Relaxed surfaces of YOCuTe (P4/nmm)

Miller indices refer to the conventional cell with roughly a = 4.0 Å, c = 9.4 Å. A slab's termination, or an adsorbate's site, needn't be the most stable one. Unless it was free, the lattice is the bulk crystal's, which may come from another functional.

A (102) slab (8 Cu, 8 O, 8 Te and 8 Y atoms), relaxed in r2SCAN:
32
Lattice="3.982 0 0 0 12.3143 0 0 0 25.93" pbc="T T F"
Te 2.986 2.82 7.675
O 2.986 11.626 7.843
Y 0.995 0.146 8.477
Cu 2.986 5.287 8.478
Te 0.995 6.956 8.602
Y 2.986 9.627 8.727
Cu 0.995 3.791 9.033
O 0.995 10.406 9.343
Cu 2.986 2.949 10.357
O 2.986 9.194 10.881
Te 2.986 0.398 11.111
Y 2.986 7.037 11.501
Te 0.995 4.305 11.634
Y 0.995 9.968 11.589
Cu 0.995 1.756 12.209
O 0.995 7.833 12.25
Cu 2.986 0.258 13.721
O 2.986 6.495 13.68
Y 2.986 4.359 14.341
Te 2.986 10.023 14.296
Y 0.995 7.29 14.429
Te 0.995 1.615 14.819
O 0.995 5.134 15.049
Cu 0.995 11.379 15.573
O 2.986 3.922 16.587
Cu 2.986 10.536 16.897
Y 0.995 4.701 17.203
Te 2.986 7.372 17.328
Y 2.986 1.867 17.453
Cu 0.995 9.041 17.452
O 0.995 2.701 18.087
Te 0.995 11.508 18.255

A (103) slab (10 Cu, 10 O, 10 Te and 10 Y atoms), relaxed in r2SCAN:
40
Lattice="3.982 0 0 0 15.1961 0 0 0 26.3753" pbc="T T F"
Te 0.995 3.701 7.313
O 2.986 8.051 7.755
Te 2.986 11.441 8.221
Y 2.986 5.931 8.31
Cu 0.995 1.635 8.489
Y 0.995 8.741 8.516
O 0.995 6.63 9.113
Cu 2.986 13.545 9.668
Cu 0.995 12.018 9.775
Te 0.995 15.093 10.167
O 2.986 5.113 10.378
Y 2.986 2.923 10.564
Cu 2.986 11.133 10.967
Y 0.995 5.779 11.185
Te 2.986 8.511 11.208
O 0.995 3.509 11.429
Te 0.995 12.135 12.49
O 2.986 1.899 12.57
Cu 0.995 9.489 12.645
Y 2.986 14.877 12.923
Y 0.995 2.538 13.453
Cu 2.986 7.927 13.731
O 0.995 0.32 13.805
Te 2.986 5.28 13.885
O 2.986 13.907 14.946
Te 0.995 8.904 15.167
Y 2.986 11.637 15.19
Cu 0.995 6.283 15.409
Y 0.995 14.493 15.811
O 0.995 12.302 15.997
Te 2.986 2.322 16.208
Cu 2.986 5.398 16.6
Cu 0.995 3.871 16.708
O 2.986 10.786 17.262
Cu 2.986 0.585 17.887
Y 2.986 8.674 17.859
Y 0.995 11.484 18.065
Te 0.995 5.975 18.154
O 0.995 9.364 18.62
Te 2.986 13.714 19.062

A (001) slab (8 Cu, 8 O, 8 Te and 8 Y atoms), relaxed in r2SCAN:
32
Lattice="5.6314 0 0 0 5.6314 0 0 0 34.0848" pbc="T T F"
Cu 2.816 1.408 8.892
Cu 2.816 4.224 8.892
Te 4.722 0 9.016
Te 0.91 2.816 9.016
Y 1.393 0 11.301
Y 4.239 2.816 11.301
O 2.816 1.408 12.332
O 2.816 4.224 12.332
O 0 1.408 12.369
O 0 4.224 12.369
Y 4.216 0 13.417
Y 1.415 2.816 13.417
Te 1.413 0 15.297
Te 4.218 2.816 15.297
Cu 0 1.408 17.038
Cu 2.816 1.408 17.047
Cu 0 4.224 17.038
Cu 2.816 4.224 17.047
Te 4.229 0 18.788
Te 1.402 2.816 18.788
Y 1.4 0 20.667
Y 4.231 2.816 20.667
O 2.816 1.408 21.715
O 2.816 4.224 21.715
O 0 1.408 21.752
O 0 4.224 21.752
Y 4.208 0 22.784
Y 1.423 2.816 22.784
Te 1.906 0 25.069
Te 3.725 2.816 25.069
Cu 0 1.408 25.193
Cu 0 4.224 25.193

A (101) slab (6 Cu, 6 O, 6 Te and 6 Y atoms), relaxed in r2SCAN with the first 8 atoms held:
24
Lattice="3.982 0 0 0 10.2016 0 0 0 25.2999" pbc="T T F"
Y 2.986 4.943 11.316
Cu 2.986 0.827 11.733
O 0.995 5.927 11.733
Te 0.995 2.434 12.415
Te 2.986 8.643 12.885
Cu 0.995 0.049 13.566
O 2.986 5.15 13.566
Y 0.995 6.135 13.984
Y 2.986 6.392 7.952
O 0.995 7.25 8.096
Te 0.995 3.916 8.563
Te 2.986 10.084 9.034
Cu 2.986 2.4 9.103
O 2.986 6.745 10.008
Cu 0.995 1.117 10.128
Y 0.995 7.775 10.327
Y 2.986 3.303 14.973
Cu 2.986 9.961 15.172
O 0.995 4.333 15.292
Cu 0.995 8.677 16.196
Te 0.995 0.993 16.266
Te 2.986 7.161 16.737
O 2.986 3.828 17.204
Y 0.995 4.686 17.348
